Relaxed structures from a DFT study of Al(iPr-amd)(CH3) adsorbed on Co(0001)

They can include metastable forms and reference structures, such as a clean host or a free molecule. Learned potentials proposed many of the starting structures, and made any amorphous part.

A slab (AlC9Co100H20N2, net moment 163.3 μB), relaxed in rev-vdW-DF2 with the first 50 atoms held:
132
Lattice="12.3913 0 0 -6.1956 10.7311 0 0 0 25" pbc="T T F"
Co 0 1.431 6
Co 2.478 1.431 6
Co 4.956 1.431 6
Co 7.435 1.431 6
Co 9.913 1.431 6
Co -1.239 3.577 6
Co 1.239 3.577 6
Co 3.717 3.577 6
Co 6.196 3.577 6
Co 8.674 3.577 6
Co -2.478 5.723 6
Co 0 5.723 6
Co 2.478 5.723 6
Co 4.957 5.723 6
Co 7.435 5.723 6
Co -3.717 7.87 6
Co -1.239 7.87 6
Co 1.239 7.87 6
Co 3.717 7.87 6
Co 6.196 7.87 6
Co -4.957 10.016 6
Co -2.478 10.016 6
Co 0 10.016 6
Co 2.478 10.016 6
Co 4.957 10.016 6
Co 1.239 0.715 8.001
Co 3.717 0.715 8.001
Co 6.196 0.715 8.001
Co 8.674 0.715 8.001
Co 11.152 0.715 8.001
Co 0 2.862 8.001
Co 2.478 2.862 8.001
Co 4.957 2.862 8.001
Co 7.435 2.862 8.001
Co 9.913 2.862 8.001
Co -1.239 5.008 8.001
Co 1.239 5.008 8.001
Co 3.717 5.008 8.001
Co 6.196 5.008 8.001
Co 8.674 5.008 8.001
Co -2.478 7.154 8.001
Co 0 7.154 8.001
Co 2.478 7.154 8.001
Co 4.957 7.154 8.001
Co 7.435 7.154 8.001
Co -3.717 9.3 8.001
Co -1.239 9.3 8.001
Co 1.239 9.3 8.001
Co 3.717 9.3 8.001
Co 6.196 9.3 8.001
Co 2.478 1.419 10.035
Co 4.958 1.429 10.045
Co 7.434 1.429 10.043
Co 9.913 1.421 10.023
Co 1.227 3.568 10.037
Co 3.721 3.577 10.03
Co 6.194 3.578 10.042
Co 8.664 3.587 10.016
Co -2.477 5.723 10.041
Co 2.475 5.725 10.02
Co 4.961 5.73 10.037
Co 7.433 5.727 10.041
Co -3.725 7.876 10.03
Co 3.717 7.879 10.041
Co 6.189 7.877 10.043
Co -4.967 10.023 10.039
Co -2.476 10.01 10.037
Co -0.001 10.014 10.043
Co 2.472 10.011 10.044
Co -0.008 1.458 10.072
Co -1.222 3.594 10.095
Co 0.002 5.722 10.076
Co -1.228 7.854 10.064
Co 1.223 7.859 10.055
Co 4.955 10.025 10.051
Co 2.523 2.842 11.946
Co 9.873 2.834 11.93
Co 1.239 0.721 11.976
Co 3.729 0.706 11.981
Co 6.202 0.712 11.986
Co 8.67 0.712 11.988
Co 11.132 0.745 11.996
Co 4.968 2.856 11.988
Co 7.437 2.857 11.982
Co 1.293 4.96 11.997
Co 3.733 5.003 11.955
Co 6.193 5.007 11.986
Co 8.657 4.986 11.973
Co -2.535 7.195 11.958
Co 2.493 7.156 11.958
Co 4.953 7.157 11.985
Co 7.409 7.158 11.971
Co -3.731 9.321 11.968
Co -1.233 9.298 11.976
Co 1.231 9.283 11.985
Co 3.711 9.308 11.991
Co 6.184 9.31 11.983
Co 0.049 2.892 12.148
Co -1.31 5.068 12.085
Co 0.001 7.106 12.108
N -0.396 5.883 13.692
C 0.734 4.976 13.913
Al -1.645 3.489 14.022
H 1.1 0.895 14.118
H -2.712 7.483 14.117
N 0.268 3.63 14.226
H 2.221 6.487 14.315
H -0.565 8.611 14.57
H 2.754 4.853 14.733
C 1.888 5.528 14.741
H -3.023 5.809 14.674
C -2.455 6.724 14.891
H 2.12 2.93 14.974
C -0.952 6.51 14.954
H -0.364 1.123 15.113
C 0.72 1.32 15.066
C 1.044 2.804 15.196
C -0.285 7.843 15.311
H 0.808 7.791 15.336
H 8.627 3.394 15.451
C 9.696 3.255 15.673
H 1.603 5.716 15.791
H -0.744 5.78 15.762
H -2.817 7.136 15.847
H 1.202 0.76 15.882
H 9.819 2.227 16.052
H -0.639 8.177 16.3
H 9.984 3.951 16.476
C 0.764 3.216 16.653
H 0.846 4.294 16.825
H -0.246 2.9 16.95
H 1.484 2.715 17.317

A slab (AlC9Co100H20N2, net moment 164.9 μB), relaxed in rev-vdW-DF2 with the first 50 atoms held:
132
Lattice="12.3913 0 0 -6.1956 10.7311 0 0 0 25" pbc="T T F"
Co 0 1.431 6
Co 2.478 1.431 6
Co 4.956 1.431 6
Co 7.435 1.431 6
Co 9.913 1.431 6
Co -1.239 3.577 6
Co 1.239 3.577 6
Co 3.717 3.577 6
Co 6.196 3.577 6
Co 8.674 3.577 6
Co -2.478 5.723 6
Co 0 5.723 6
Co 2.478 5.723 6
Co 4.957 5.723 6
Co 7.435 5.723 6
Co -3.717 7.87 6
Co -1.239 7.87 6
Co 1.239 7.87 6
Co 3.717 7.87 6
Co 6.196 7.87 6
Co -4.957 10.016 6
Co -2.478 10.016 6
Co 0 10.016 6
Co 2.478 10.016 6
Co 4.957 10.016 6
Co 1.239 0.715 8.001
Co 3.717 0.715 8.001
Co 6.196 0.715 8.001
Co 8.674 0.715 8.001
Co 11.152 0.715 8.001
Co 0 2.862 8.001
Co 2.478 2.862 8.001
Co 4.957 2.862 8.001
Co 7.435 2.862 8.001
Co 9.913 2.862 8.001
Co -1.239 5.008 8.001
Co 1.239 5.008 8.001
Co 3.717 5.008 8.001
Co 6.196 5.008 8.001
Co 8.674 5.008 8.001
Co -2.478 7.154 8.001
Co 0 7.154 8.001
Co 2.478 7.154 8.001
Co 4.957 7.154 8.001
Co 7.435 7.154 8.001
Co -3.717 9.3 8.001
Co -1.239 9.3 8.001
Co 1.239 9.3 8.001
Co 3.717 9.3 8.001
Co 6.196 9.3 8.001
Co 0 1.431 10.048
Co 2.476 1.431 10.043
Co 7.44 1.434 10.025
Co 9.915 1.432 10.045
Co -1.241 3.579 10.047
Co 1.24 3.578 10.042
Co 8.67 3.58 10.045
Co -0.006 5.727 10.047
Co 2.476 5.722 10.039
Co 4.956 5.725 10.04
Co 7.435 5.723 10.042
Co -3.718 7.871 10.047
Co 1.237 7.869 10.043
Co 3.717 7.871 10.041
Co 6.197 7.872 10.045
Co -4.956 10.016 10.047
Co -2.476 10.014 10.041
Co -0.004 10.009 10.023
Co 2.478 10.015 10.043
Co 4.957 10.017 10.045
Co 4.956 1.458 10.065
Co 3.734 3.569 10.079
Co 6.178 3.567 10.076
Co -2.479 5.726 10.051
Co -1.243 7.872 10.055
Co 6.207 0.694 11.942
Co 1.24 0.714 11.99
Co 3.718 0.707 11.976
Co 8.667 0.714 11.98
Co 11.153 0.718 11.988
Co 7.44 2.846 11.978
Co -0.008 2.863 11.99
Co 2.456 2.855 11.979
Co 9.913 2.865 11.986
Co -1.244 5.01 11.995
Co 1.227 5.013 11.974
Co 3.709 5.031 11.974
Co 6.204 5.024 11.972
Co 8.672 5.007 11.989
Co -2.481 7.157 11.995
Co -0.004 7.157 11.991
Co 2.47 7.167 11.977
Co 4.959 7.166 11.978
Co 7.436 7.159 11.989
Co -3.717 9.304 11.986
Co -1.234 9.317 12
Co 1.229 9.309 11.982
Co 3.716 9.301 11.982
Co 6.196 9.304 11.991
Co 4.952 2.869 12.195
Al 5.452 0.958 14.232
H 3.737 5.363 14.169
H 8.752 0.427 14.321
H 2.785 2.943 14.306
N 4.838 2.85 14.423
H 6.045 5.289 14.718
C 6.05 3.17 15.03
C 3.557 3.333 15.005
N 6.805 2.097 15.129
H 8.783 2.82 15.097
C 3.377 4.847 15.082
H 2.307 5.084 15.185
H -0.857 9.344 15.264
H -2.471 10.064 15.287
C 8.768 0.686 15.395
C 6.463 4.555 15.422
H 7.557 4.649 15.412
C -1.404 10.283 15.45
C 8.179 2.069 15.645
H 9.816 0.644 15.726
H 3.907 5.291 15.938
H 1.998 10.647 15.934
H 3.279 1.603 16.314
C 3.301 2.698 16.375
H 6.103 4.807 16.433
H -1.26 10.56 16.508
H 2.334 3.041 16.771
C 8.205 2.382 17.146
H 4.083 2.99 17.096
H 7.826 3.386 17.374
H 9.236 2.314 17.521
H 7.59 1.648 17.69

A slab (AlC9Co100H20N2, net moment 163.3 μB), relaxed in rev-vdW-DF2 with the first 50 atoms held:
132
Lattice="12.3913 0 0 -6.1956 10.7311 0 0 0 25" pbc="T T F"
Co 0 1.431 6
Co 2.478 1.431 6
Co 4.956 1.431 6
Co 7.435 1.431 6
Co 9.913 1.431 6
Co -1.239 3.577 6
Co 1.239 3.577 6
Co 3.717 3.577 6
Co 6.196 3.577 6
Co 8.674 3.577 6
Co -2.478 5.723 6
Co 0 5.723 6
Co 2.478 5.723 6
Co 4.957 5.723 6
Co 7.435 5.723 6
Co -3.717 7.87 6
Co -1.239 7.87 6
Co 1.239 7.87 6
Co 3.717 7.87 6
Co 6.196 7.87 6
Co -4.957 10.016 6
Co -2.478 10.016 6
Co 0 10.016 6
Co 2.478 10.016 6
Co 4.957 10.016 6
Co 1.239 0.715 8.001
Co 3.717 0.715 8.001
Co 6.196 0.715 8.001
Co 8.674 0.715 8.001
Co 11.152 0.715 8.001
Co 0 2.862 8.001
Co 2.478 2.862 8.001
Co 4.957 2.862 8.001
Co 7.435 2.862 8.001
Co 9.913 2.862 8.001
Co -1.239 5.008 8.001
Co 1.239 5.008 8.001
Co 3.717 5.008 8.001
Co 6.196 5.008 8.001
Co 8.674 5.008 8.001
Co -2.478 7.154 8.001
Co 0 7.154 8.001
Co 2.478 7.154 8.001
Co 4.957 7.154 8.001
Co 7.435 7.154 8.001
Co -3.717 9.3 8.001
Co -1.239 9.3 8.001
Co 1.239 9.3 8.001
Co 3.717 9.3 8.001
Co 6.196 9.3 8.001
Co -0.005 1.433 10.024
Co 2.482 1.438 10.037
Co 4.954 1.435 10.04
Co 7.435 1.432 10.036
Co 1.238 3.587 10.042
Co 3.71 3.585 10.044
Co 6.187 3.584 10.028
Co -2.478 5.721 10.042
Co -0.005 5.718 10.045
Co 4.944 5.73 10.036
Co 7.437 5.716 10.031
Co -3.713 7.867 10.037
Co -1.237 7.868 10.042
Co 1.241 7.859 10.023
Co 6.194 7.862 10.032
Co -4.956 10.017 10.031
Co -2.479 10.018 10.039
Co -0.008 10.026 10.015
Co 9.919 1.429 10.077
Co -1.254 3.566 10.055
Co 8.686 3.56 10.063
Co 2.477 5.733 10.054
Co 3.708 7.898 10.072
Co 2.497 10.031 10.095
Co 4.944 10.009 10.054
Co 1.198 9.269 11.929
Co 1.254 0.717 11.955
Co 3.715 0.715 11.986
Co 6.179 0.693 11.968
Co 11.206 0.678 12.019
Co 0.013 2.864 11.964
Co 2.474 2.865 11.987
Co 4.928 2.866 11.968
Co 7.375 2.907 11.956
Co -1.247 4.991 11.985
Co 1.233 5.015 11.993
Co 3.707 5.02 11.99
Co 6.179 5.031 11.966
Co 8.683 5.005 11.973
Co 7.45 7.135 11.96
Co -2.47 7.151 11.983
Co 0 7.15 11.988
Co 2.466 7.182 12.005
Co 4.952 7.153 11.968
Co -3.697 9.296 11.973
Co -1.233 9.296 11.983
Co 6.239 9.277 11.955
Co 8.604 0.784 12.065
Co 9.914 2.816 12.11
Co 3.755 9.322 12.175
N 9.487 1.6 13.692
C 10.62 0.693 13.927
Al 2.025 10.01 14.011
H 7.225 3.303 14.066
N 3.95 10.068 14.209
H 5.968 7.827 14.261
H 6.629 9.486 14.256
H -0.38 2.229 14.513
H 9.395 4.327 14.543
H 6.835 1.622 14.561
H 0.21 0.601 14.846
C -0.686 1.23 14.85
C 7.423 2.51 14.826
H 3.58 7.429 14.777
C 8.915 2.248 14.939
C 6.049 8.757 14.852
C 4.658 9.258 15.245
C 9.597 3.569 15.32
H -1.71 3.491 15.435
H -0.054 10.4 15.468
C 0.908 9.894 15.636
C 3.812 8.055 15.658
H 6.648 8.524 15.747
H 9.076 1.515 15.756
H 7.034 2.909 15.776
H 0.679 8.835 15.835
H 11.349 1.309 15.896
H 4.765 9.917 16.126
H 2.875 8.343 16.15
H 9.174 3.933 16.27
H 4.382 7.431 16.361
H 1.38 10.322 16.535

A slab (AlC9Co100H20N2, net moment 164.8 μB), relaxed in rev-vdW-DF2 with the first 50 atoms held:
132
Lattice="12.3913 0 0 -6.1956 10.7311 0 0 0 25" pbc="T T F"
Co 0 1.431 6
Co 2.478 1.431 6
Co 4.956 1.431 6
Co 7.435 1.431 6
Co 9.913 1.431 6
Co -1.239 3.577 6
Co 1.239 3.577 6
Co 3.717 3.577 6
Co 6.196 3.577 6
Co 8.674 3.577 6
Co -2.478 5.723 6
Co 0 5.723 6
Co 2.478 5.723 6
Co 4.957 5.723 6
Co 7.435 5.723 6
Co -3.717 7.87 6
Co -1.239 7.87 6
Co 1.239 7.87 6
Co 3.717 7.87 6
Co 6.196 7.87 6
Co -4.957 10.016 6
Co -2.478 10.016 6
Co 0 10.016 6
Co 2.478 10.016 6
Co 4.957 10.016 6
Co 1.239 0.715 8.001
Co 3.717 0.715 8.001
Co 6.196 0.715 8.001
Co 8.674 0.715 8.001
Co 11.152 0.715 8.001
Co 0 2.862 8.001
Co 2.478 2.862 8.001
Co 4.957 2.862 8.001
Co 7.435 2.862 8.001
Co 9.913 2.862 8.001
Co -1.239 5.008 8.001
Co 1.239 5.008 8.001
Co 3.717 5.008 8.001
Co 6.196 5.008 8.001
Co 8.674 5.008 8.001
Co -2.478 7.154 8.001
Co 0 7.154 8.001
Co 2.478 7.154 8.001
Co 4.957 7.154 8.001
Co 7.435 7.154 8.001
Co -3.717 9.3 8.001
Co -1.239 9.3 8.001
Co 1.239 9.3 8.001
Co 3.717 9.3 8.001
Co 6.196 9.3 8.001
Co -0.003 1.43 10.042
Co 2.477 1.433 10.04
Co 4.957 1.43 10.039
Co 7.438 1.434 10.047
Co -1.24 3.578 10.047
Co 1.236 3.579 10.045
Co 3.716 3.579 10.042
Co 6.195 3.576 10.043
Co -2.482 5.722 10.041
Co -0.002 5.724 10.047
Co 2.476 5.724 10.045
Co 4.955 5.722 10.044
Co 7.437 5.715 10.02
Co -1.239 7.868 10.044
Co 1.237 7.87 10.048
Co 3.714 7.87 10.044
Co 6.188 7.873 10.025
Co -0.002 10.016 10.041
Co 2.478 10.018 10.046
Co 4.96 10.019 10.045
Co 9.912 1.433 10.05
Co 8.675 3.578 10.054
Co -3.719 7.896 10.062
Co -4.941 10.005 10.077
Co -2.497 10.008 10.078
Co 7.419 7.133 11.938
Co 1.228 0.734 11.972
Co 3.722 0.738 11.973
Co 6.203 0.72 11.974
Co 8.675 0.717 11.994
Co 11.151 0.714 11.988
Co -0.005 2.867 11.988
Co 2.473 2.873 11.979
Co 4.96 2.874 11.978
Co 7.434 2.865 11.991
Co 9.912 2.864 11.994
Co -1.244 5.012 11.986
Co 1.236 5.011 11.991
Co 3.715 5.009 11.984
Co 6.202 5.017 11.984
Co 8.664 5.022 11.996
Co -2.486 7.145 11.976
Co -0.004 7.152 11.99
Co 2.474 7.157 11.986
Co 4.961 7.153 11.983
Co -1.22 9.294 11.977
Co 1.244 9.302 11.989
Co 3.713 9.305 11.983
Co 6.188 9.283 11.982
Co -3.715 9.309 12.189
H 3.823 1.03 14.201
Al 8.062 7.44 14.239
H 4.743 7.094 14.334
H -1.545 9.298 14.273
N -3.599 9.294 14.421
H 1.534 1.07 14.692
C -4.791 9.689 15.023
C -2.289 9.707 14.992
C 4.158 0.477 15.101
N 6.782 8.664 15.126
H 4.847 9.491 15.072
H 5.239 0.659 15.202
H 7.987 5.112 15.298
H -2.73 5.684 15.284
C 1.071 0.367 15.401
H -0.016 0.523 15.384
C 4.745 7.365 15.405
C 8.621 5.999 15.466
C 5.407 8.717 15.635
H 3.698 7.382 15.738
H 3.657 0.926 15.972
H 5.279 6.571 15.953
H -2.062 7.933 16.252
C -2.04 9.026 16.341
H 1.44 0.608 16.411
H 8.524 6.295 16.524
H -1.053 9.32 16.731
C 5.39 9.056 17.131
H -2.799 9.33 17.081
H 5.823 10.041 17.346
H 4.354 9.054 17.499
H 5.957 8.298 17.692
